Relaxed crystal structures

NaBiF6 (R-3), relaxed in HSE06:
{"group": "R-3", "cell": {"a": 5.882, "c": 14.947}, "sites": [["Bi", "3a", 0, 0, 0], ["Na", "3b", 0, 0, 0.5], ["F", "18f", 0.2291, 0.3065, 0.0768]]}

NaBiF6 (R-3), relaxed in HSEsol:
{"group": "R-3", "cell": {"a": 5.749, "c": 14.848}, "sites": [["Bi", "3a", 0, 0, 0], ["Na", "3b", 0, 0, 0.5], ["F", "18f", 0.2431, 0.3073, 0.0769]]}

K2BiF7 (P21/c), relaxed in HSE06:
{"group": "P2_1/c", "cell": {"a": 5.972, "b": 12.973, "c": 8.792, "beta": 90.2}, "sites": [["Bi", "4e", 0.2744, 0.129, 0.224], ["K", "4e", 0.2322, 0.4398, 0.1801], ["K", "4e", 0.2328, 0.7831, 1.052], ["F", "4e", 0.0402, 0.2463, 0.2032], ["F", "4e", 0.4616, 0.2612, 0.2147], ["F", "4e", 0.0383, 0.1077, 0.3925], ["F", "4e", 0.4636, 0.1098, 0.4159], ["F", "4e", 0.5679, 0.0775, 0.1331], ["F", "4e", 0.1841, 0.1265, 0.0019], ["F", "4e", 0.2031, 0.9758, 0.2134]]}

BiSbF8 (P-1), relaxed in HSE06:
{"group": "P-1", "cell": {"a": 8.438, "b": 5.76, "c": 7.62, "alpha": 87.38, "beta": 62.8, "gamma": 88.95}, "sites": [["Bi", "2i", 0.099, 0.2447, 0.0706], ["Sb", "2i", 0.3101, 0.7189, 0.3574], ["F", "2i", 0.0624, 0.0936, 0.834], ["F", "2i", 0.1438, 0.5765, 0.8704], ["F", "2i", 0.2415, 0.5639, 0.1862], ["F", "2i", 0.2595, 0.9956, 0.2458], ["F", "2i", 0.351, 0.4294, 0.4457], ["F", "2i", 0.3623, 0.8844, 0.5262], ["F", "2i", 0.5507, 0.7415, 0.1543], ["F", "2i", 0.0651, 0.7146, 0.5584]]}

BiSbClF7 (P-1), relaxed in HSE06:
{"group": "P-1", "cell": {"a": 8.326, "b": 5.982, "c": 8.042, "alpha": 87.99, "beta": 60.36, "gamma": 88.68}, "sites": [["Bi", "2i", 0.081, 0.242, 0.0832], ["Sb", "2i", 0.3094, 0.7132, 0.3157], ["F", "2i", 0.1027, 0.0615, 0.8347], ["F", "2i", 0.1535, 0.5639, 0.8705], ["F", "2i", 0.1709, 0.5736, 0.2139], ["F", "2i", 0.2416, 0.9775, 0.2247], ["Cl", "2i", 0.3626, 0.3748, 0.4145], ["F", "2i", 0.4314, 0.8868, 0.4065], ["F", "2i", 0.534, 0.7086, 0.0758], ["F", "2i", 0.0843, 0.7569, 0.5583]]}

BiSbClF7 (P-1), relaxed in HSE06:
{"group": "P-1", "cell": {"a": 8.309, "b": 6.175, "c": 8.149, "alpha": 84.12, "beta": 61.85, "gamma": 87.01}, "sites": [["Bi", "2i", 0.0953, 0.2591, 0.081], ["Sb", "2i", 0.3211, 0.7113, 0.3225], ["Cl", "2i", 0.1403, 0.0962, 0.7841], ["F", "2i", 0.1526, 0.5721, 0.8869], ["F", "2i", 0.213, 0.5539, 0.2103], ["F", "2i", 0.2534, -0.0347, 0.2136], ["F", "2i", 0.3776, 0.4485, 0.416], ["F", "2i", 0.4229, 0.8849, 0.4209], ["F", "2i", 0.5505, 0.7102, 0.0982], ["F", "2i", 0.0911, 0.7246, 0.5426]]}

BiSbF7 (P1), relaxed in HSE06:
{"group": "P1", "cell": {"a": 7.885, "b": 5.733, "c": 7.826, "alpha": 88.58, "beta": 66.13, "gamma": 91.75}, "sites": [["Bi", "1a", 0.099, 0.2447, 0.0706], ["Bi", "1a", 0.9122, 0.7414, 0.8928], ["Sb", "1a", 0.3477, 0.748, 0.3361], ["Sb", "1a", 0.6484, 0.2476, 0.6158], ["F", "1a", 0.0823, 0.0833, 0.8222], ["F", "1a", 0.9254, 0.8937, 0.1397], ["F", "1a", 0.1617, 0.5803, 0.8694], ["F", "1a", 0.8468, 0.4132, 0.0808], ["F", "1a", 0.2397, 0.5861, 0.1939], ["F", "1a", 0.7596, 0.4498, 0.7422], ["F", "1a", 0.2738, 1.0279, 0.2602], ["F", "1a", 0.7326, -0.0213, 0.7071], ["F", "1a", 0.4165, 0.4654, 0.4064], ["F", "1a", 0.4575, 0.9113, 0.4727], ["F", "1a", 0.5741, 0.7793, 0.1181], ["F", "1a", 0.4197, 0.2161, 0.8758], ["F", "1a", 0.1144, 0.7247, 0.5455], ["F", "1a", 0.915, 0.2577, 0.3957]]}

BiSbF7 (P1), relaxed in HSE06:
{"group": "P1", "cell": {"a": 7.855, "b": 5.64, "c": 8.106, "alpha": 89.95, "beta": 67.03, "gamma": 93.78}, "sites": [["Bi", "1a", 0.099, 0.2447, 0.0706], ["Sb", "1a", 0.9117, 0.728, 0.9029], ["Sb", "1a", 0.3465, 0.7796, 0.3367], ["Bi", "1a", 0.6409, 0.2631, 0.6143], ["F", "1a", 0.0816, 0.0677, 0.8334], ["F", "1a", 0.9342, 0.8672, 0.1267], ["F", "1a", 0.1511, 0.5948, 0.8625], ["F", "1a", 0.8424, 0.4288, 0.0701], ["F", "1a", 0.2492, 0.5628, 0.2104], ["F", "1a", 0.806, 0.3932, 0.7436], ["F", "1a", 0.2516, 0.0271, 0.245], ["F", "1a", 0.6793, 0.928, 0.6716], ["F", "1a", 0.441, 0.5331, 0.4228], ["F", "1a", 0.4445, 1.0066, 0.4531], ["F", "1a", 0.5675, 0.8176, 0.129], ["F", "1a", 0.3995, 0.2436, 0.8877], ["F", "1a", 0.1202, 0.7459, 0.5363], ["F", "1a", 0.8953, 0.249, 0.3701]]}

BiSbF7 (P1), relaxed in HSE06:
{"group": "P1", "cell": {"a": 6.028, "b": 5.881, "c": 11.3, "alpha": 84.99, "beta": 105.64, "gamma": 67.54}, "sites": [["Bi", "1a", 0.196, 0.902, 0.0875], ["Bi", "1a", 0.8091, 0.5693, 0.9295], ["Sb", "1a", 0.7477, 0.1163, 0.3725], ["Sb", "1a", 0.2636, 0.3569, 0.6492], ["F", "1a", 0.191, 0.2336, 0.9816], ["F", "1a", -0.0038, 0.8666, 0.9108], ["F", "1a", 0.8199, 0.2374, 0.04], ["F", "1a", 1.0103, 0.6128, 0.1061], ["F", "1a", 0.504, 0.735, 0.0093], ["F", "1a", 0.5387, 1.0191, 0.2495], ["F", "1a", 0.6042, 0.4423, 0.2715], ["F", "1a", 0.0081, 0.0029, 0.3003], ["F", "1a", 0.8895, 0.7922, 0.4768], ["F", "1a", 0.9601, 0.206, 0.4992], ["F", "1a", 0.4972, 0.222, 0.4507], ["F", "1a", 0.4715, 0.4582, 0.7798], ["F", "1a", 0.4276, 0.0171, 0.7472], ["F", "1a", -0.0002, 0.4529, 0.7242]]}

Bi3Sb3F22 (P1), relaxed in HSE06:
{"group": "P1", "cell": {"a": 6.035, "b": 11.651, "c": 7.698, "alpha": 86.39, "beta": 88.31, "gamma": 67.04}, "sites": [["Bi", "1a", 0.14, 0.596, 0.1085], ["Bi", "1a", 0.8571, 0.4112, 0.8793], ["Bi", "1a", 0.8572, 0.9064, 0.8837], ["Sb", "1a", 0.1425, 0.1018, 0.0848], ["Sb", "1a", 0.4926, 0.2606, 0.5013], ["Sb", "1a", 0.5127, 0.7465, 0.4957], ["F", "1a", 0.8071, 0.252, 0.026], ["F", "1a", 0.7926, 0.7575, 0.0321], ["F", "1a", 0.2135, 0.241, 0.9552], ["F", "1a", 0.2034, 0.7485, 0.9612], ["F", "1a", 0.9411, 0.4545, 0.1266], ["F", "1a", 0.9262, 0.9634, 0.1204], ["F", "1a", 0.0696, 0.0556, 0.8577], ["F", "1a", 0.0629, 0.549, 0.8606], ["F", "1a", 0.4888, 0.0004, -0.0124], ["F", "1a", 0.5026, 0.5006, -0.0039], ["F", "1a", 0.381, 0.1829, 0.3374], ["F", "1a", 0.3828, 0.6706, 0.3381], ["F", "1a", 0.6003, 0.3411, 0.6685], ["F", "1a", 0.6449, 0.8194, 0.6567], ["F", "1a", 0.3957, 0.4082, 0.3537], ["F", "1a", 0.4383, 0.8879, 0.3439], ["F", "1a", 0.5851, 0.1158, 0.6533], ["F", "1a", 0.5948, 0.603, 0.6504], ["F", "1a", 0.8013, 0.2023, 0.402], ["F", "1a", 0.8204, 0.6712, 0.3914], ["F", "1a", 0.1827, 0.3245, 0.6061], ["F", "1a", 0.2078, 0.8177, 0.6032]]}

Bi3Sb3F22 (P1), relaxed in HSEsol:
{"group": "P1", "cell": {"a": 11.874, "b": 5.74, "c": 7.591, "alpha": 86.11, "beta": 87.95, "gamma": 67.22}, "sites": [["Bi", "1a", 0.57, 0.192, 0.1085], ["Bi", "1a", 0.4325, 0.8162, 0.8765], ["Bi", "1a", 0.9306, 0.8186, 0.8717], ["Sb", "1a", 0.0729, 0.1996, 0.0816], ["Sb", "1a", 0.2631, 0.4978, 0.4882], ["Sb", "1a", 0.7441, 0.5116, 0.4991], ["F", "1a", 0.9008, 0.5152, 0.0245], ["F", "1a", 0.3995, 0.5037, 0.0247], ["F", "1a", 0.11, 0.4723, 0.9403], ["F", "1a", 0.6038, 0.5082, 0.9656], ["F", "1a", 0.9858, 0.8939, 0.1123], ["F", "1a", 0.4547, 0.9382, 0.1258], ["F", "1a", 0.0255, 0.1281, 0.8502], ["F", "1a", 0.5444, 0.0787, 0.858], ["F", "1a", 0.2395, -0.0134, 0.9787], ["F", "1a", 0.7593, 0.0134, 0.9977], ["F", "1a", 0.2028, 0.348, 0.3238], ["F", "1a", 0.3272, 0.6412, 0.6565], ["F", "1a", 0.2288, 0.7884, 0.3399], ["F", "1a", 0.3031, 0.2063, 0.6427], ["F", "1a", 0.4218, 0.3515, 0.3882], ["F", "1a", 0.1074, 0.642, 0.5938], ["F", "1a", 0.6844, 0.3499, 0.3397], ["F", "1a", 0.8002, 0.6772, 0.6614], ["F", "1a", 0.6954, 0.8032, 0.3447], ["F", "1a", 0.7896, 0.2219, 0.655], ["F", "1a", 0.8986, 0.3852, 0.3948], ["F", "1a", 0.5878, 0.6421, 0.6054]]}

BiSbClF7 (P-1), relaxed in HSE06:
{"group": "P-1", "cell": {"a": 11.199, "b": 5.666, "c": 7.494, "alpha": 84.43, "beta": 90.25, "gamma": 94.89}, "sites": [["Bi", "2i", 0.0358, 0.2355, 0.1493], ["Sb", "2i", 0.2461, 0.7385, 0.4725], ["F", "2i", 0.0756, 0.1026, 0.8907], ["F", "2i", 0.106, 0.5939, 0.9883], ["F", "2i", 0.1419, 0.4852, 0.3854], ["F", "2i", 0.1749, 0.9421, 0.284], ["F", "2i", 0.2837, 0.5366, 0.6723], ["F", "2i", 0.3185, 1.0112, 0.5616], ["Cl", "2i", 0.4006, 0.6706, 0.294], ["F", "2i", 0.1014, 0.7948, 0.6049]]}

BiSbClF7 (P-1), relaxed in HSEsol:
{"group": "P-1", "cell": {"a": 10.954, "b": 5.555, "c": 7.314, "alpha": 82.96, "beta": 88.98, "gamma": 95.46}, "sites": [["Bi", "2i", 0.0367, 0.2319, 0.1523], ["Sb", "2i", 0.2531, 0.7372, 0.4618], ["F", "2i", 0.0758, 0.1133, 0.8851], ["F", "2i", 0.1081, 0.5974, 0.986], ["F", "2i", 0.1416, 0.4801, 0.3879], ["F", "2i", 0.1851, 0.9416, 0.263], ["F", "2i", 0.2866, 0.5372, 0.6732], ["F", "2i", 0.332, 0.0164, 0.538], ["Cl", "2i", 0.4076, 0.6504, 0.2796], ["F", "2i", 0.1075, 0.8096, 0.5955]]}

Bi2Sb2F15 (P1), relaxed in HSE06:
{"group": "P1", "cell": {"a": 16.293, "b": 5.82, "c": 7.68, "alpha": 88.47, "beta": 65.76, "gamma": 90.57}, "sites": [["Bi", "1a", 0.0495, 0.245, 0.071], ["Bi", "1a", 0.5401, 0.2286, 0.0344], ["Bi", "1a", 0.4481, 0.7348, 0.8598], ["Bi", "1a", 0.3193, 0.2385, 0.5852], ["Sb", "1a", 0.9443, 0.7344, 0.9489], ["Sb", "1a", 0.1722, 0.7493, 0.3363], ["Sb", "1a", 0.6505, 0.7105, 0.3231], ["Sb", "1a", 0.8443, 0.2738, 0.6216], ["F", "1a", 0.0293, 0.0828, 0.8475], ["F", "1a", 0.5222, 0.0714, 0.7874], ["F", "1a", 0.4568, 0.8939, 0.113], ["F", "1a", 0.9663, 0.8732, 0.161], ["F", "1a", 0.0656, 0.5853, 0.8851], ["F", "1a", 0.5668, 0.563, 0.8327], ["F", "1a", 0.4185, 0.3984, 0.0672], ["F", "1a", 0.9189, 0.4445, 0.1158], ["F", "1a", 0.1331, 0.5495, 0.1935], ["F", "1a", 0.1325, 0.0035, 0.2336], ["F", "1a", 0.2159, 0.499, 0.4315], ["F", "1a", 0.218, 0.9507, 0.4661], ["F", "1a", 0.2839, 0.7784, 0.1208], ["F", "1a", 0.0597, 0.7274, 0.5423], ["F", "1a", 0.6139, 0.5491, 0.1523], ["F", "1a", 0.6238, -0.0209, 0.2113], ["F", "1a", 0.6706, 0.4274, 0.4131], ["F", "1a", 0.6761, 0.8789, 0.4958], ["F", "1a", 0.7716, 0.7371, 0.1361], ["F", "1a", 0.5263, 0.699, 0.5085], ["F", "1a", 0.8803, 0.4206, 0.7997], ["F", "1a", 0.8702, 0.9951, 0.7166], ["F", "1a", 0.823, 0.5632, 0.5423], ["F", "1a", 0.8217, 0.1264, 0.4336], ["F", "1a", 0.7229, 0.2424, 0.8066], ["F", "1a", 0.9687, 0.2969, 0.4385], ["F", "1a", 0.3652, 0.4509, 0.7366], ["F", "1a", 0.3547, 0.9603, 0.7049], ["F", "1a", 0.1891, 0.2294, 0.8605], ["F", "1a", 0.4558, 0.2425, 0.3569]]}

Bi2Sb2F15 (P1), relaxed in HSEsol:
{"group": "P1", "cell": {"a": 16.122, "b": 5.713, "c": 7.46, "alpha": 88.28, "beta": 66.11, "gamma": 90.74}, "sites": [["Bi", "1a", 0.0495, 0.245, 0.071], ["Bi", "1a", 0.5405, 0.2242, 0.0449], ["Bi", "1a", 0.4421, 0.7301, 0.8737], ["Bi", "1a", 0.3203, 0.2344, 0.5813], ["Sb", "1a", 0.9426, 0.7372, 0.9477], ["Sb", "1a", 0.1663, 0.747, 0.3495], ["Sb", "1a", 0.6493, 0.7067, 0.3403], ["Sb", "1a", 0.8417, 0.271, 0.6185], ["F", "1a", 0.0267, 0.081, 0.8425], ["F", "1a", 0.5148, 0.0721, 0.7976], ["F", "1a", 0.4542, 0.8899, 0.1307], ["F", "1a", 0.9694, 0.872, 0.1631], ["F", "1a", 0.0644, 0.5866, 0.8782], ["F", "1a", 0.5627, 0.5613, 0.8441], ["F", "1a", 0.4158, 0.394, 0.0921], ["F", "1a", 0.9195, 0.4397, 0.118], ["F", "1a", 0.1291, 0.5613, 0.1891], ["F", "1a", 0.1347, 0.0173, 0.2419], ["F", "1a", 0.2025, 0.4802, 0.4477], ["F", "1a", 0.2111, 0.9345, 0.4952], ["F", "1a", 0.2817, 0.7731, 0.1398], ["F", "1a", 0.0497, 0.7301, 0.5474], ["F", "1a", 0.6156, 0.5455, 0.1591], ["F", "1a", 0.6262, -0.02, 0.2201], ["F", "1a", 0.6664, 0.4182, 0.4358], ["F", "1a", 0.6716, 0.8755, 0.5227], ["F", "1a", 0.7717, 0.7324, 0.156], ["F", "1a", 0.5232, 0.6968, 0.5194], ["F", "1a", 0.8763, 0.42, 0.8034], ["F", "1a", 0.8654, 0.9883, 0.7209], ["F", "1a", 0.8229, 0.5645, 0.5323], ["F", "1a", 0.8217, 0.1206, 0.4232], ["F", "1a", 0.7196, 0.2417, 0.8032], ["F", "1a", 0.9678, 0.2921, 0.4389], ["F", "1a", 0.3626, 0.4384, 0.7502], ["F", "1a", 0.3494, 0.9465, 0.7095], ["F", "1a", 0.1898, 0.227, 0.8536], ["F", "1a", 0.462, 0.2355, 0.373]]}

BiTeOF7 (P-1), relaxed in HSEsol:
{"group": "P-1", "cell": {"a": 9.253, "b": 5.787, "c": 7.438, "alpha": 84.95, "beta": 60.66, "gamma": 88.21}, "sites": [["Bi", "2i", 0.0682, 0.2327, 0.098], ["Te", "2i", 0.2919, 0.7033, 0.3782], ["O", "2i", 0.0774, 0.7079, 0.5786], ["F", "2i", 0.0739, 0.083, 0.8161], ["F", "2i", 0.1332, 0.6134, 0.9162], ["F", "2i", 0.2449, 0.5143, 0.224], ["F", "2i", 0.2622, 0.9563, 0.2263], ["F", "2i", 0.346, 0.4453, 0.4924], ["F", "2i", 0.3691, 0.8972, 0.4941], ["F", "2i", 0.5062, 0.7049, 0.1624]]}

BiTeOF7 (P-1), relaxed in HSE06:
{"group": "P-1", "cell": {"a": 9.608, "b": 5.887, "c": 7.554, "alpha": 84.54, "beta": 60.96, "gamma": 88.65}, "sites": [["Bi", "2i", 0.0569, 0.2312, 0.1066], ["Te", "2i", 0.2907, 0.7059, 0.373], ["O", "2i", 0.0859, 0.7119, 0.5757], ["F", "2i", 0.0803, 0.0802, 0.8166], ["F", "2i", 0.1287, 0.6157, 0.9261], ["F", "2i", 0.2389, 0.5014, 0.2391], ["F", "2i", 0.2553, 0.9425, 0.216], ["F", "2i", 0.3469, 0.4646, 0.4965], ["F", "2i", 0.369, 0.9142, 0.4711], ["F", "2i", 0.4943, 0.7044, 0.1557]]}

BiTeOF7 (Cc), relaxed in HSE06:
{"group": "Cc", "cell": {"a": 8.321, "b": 14.867, "c": 5.703, "beta": 92.52}, "sites": [["Bi", "4a", 0, 0.0802, 0], ["Te", "4a", 0.065, 0.3289, 0.5214], ["O", "4a", 0.2813, 0.3406, 0.55], ["F", "4a", 0.0272, 0.3838, 0.8023], ["F", "4a", 0.03, 0.4332, 0.3541], ["F", "4a", 0.0652, 0.2178, 0.6769], ["F", "4a", 0.0709, 0.2629, 0.2445], ["F", "4a", 0.1191, 0.0423, 0.3479], ["F", "4a", 0.3433, 0.1861, 0.9926], ["F", "4a", 0.3715, 0.4737, 0.16]]}

BiTeOF7 (P-1), relaxed in HSE06:
{"group": "P-1", "cell": {"a": 6.937, "b": 6.52, "c": 11.696, "alpha": 63.7, "beta": 74.06, "gamma": 56.88}, "sites": [["Bi", "2i", 0.1519, 0.1896, 0.9616], ["Te", "2i", 0.3431, 1.0026, 0.2821], ["O", "2i", 0.3794, 0.0494, 0.1119], ["F", "2i", 0.1487, 0.8318, 0.0821], ["F", "2i", -0.118, 0.3862, 0.0726], ["F", "2i", 0.5818, 1.0687, 0.2598], ["F", "2i", 0.1303, 0.3569, 0.2509], ["F", "2i", 0.1068, 0.9309, 0.3175], ["F", "2i", 0.5584, 0.6494, 0.3255], ["F", "2i", 0.3215, 0.9606, 0.4498]]}

BiTeOF7 (P21), relaxed in HSE06:
{"group": "P2_1", "cell": {"a": 6.364, "b": 5.982, "c": 10.979, "beta": 98.93}, "sites": [["Bi", "2a", 0.7386, 0.27, 0.974], ["Te", "2a", 0.6566, 0.2387, 0.3017], ["O", "2a", 0.7918, 0.2319, 0.1667], ["F", "2a", 0.5033, 0.9779, 0.2546], ["F", "2a", 0.4243, 0.4011, 0.2231], ["F", "2a", -0.2132, 0.5007, 0.3586], ["F", "2a", 0.8676, 0.0714, 0.3913], ["F", "2a", 0.5213, 0.2394, 0.4375], ["F", "2a", 0.98, 0.987, -0.0074], ["F", "2a", 0.4339, 0.0782, -0.0079]]}
